Relaxed surfaces of Bi2S3 (R-3m)

Miller indices refer to the conventional cell with roughly a = 4.0 Å, c = 28.3 Å. A slab's termination, or an adsorbate's site, needn't be the most stable one. Unless it was free, the lattice is the bulk crystal's, which may come from another functional.

A (0001) slab (4 Bi and 6 S atoms), relaxed in r2SCAN+D4:
10
Lattice="4.0204 0 0 -2.0102 3.4818 0 0 0 30.4663" pbc="T T F"
S 0 0 7.238
Bi 2.01 1.161 8.658
S 0 2.321 10.523
Bi 0 0 12.381
S 2.01 1.161 13.804
S 0 2.321 16.663
Bi 0 0 18.085
S 2.01 1.161 19.944
Bi 0 2.321 21.808
S 0 0 23.228
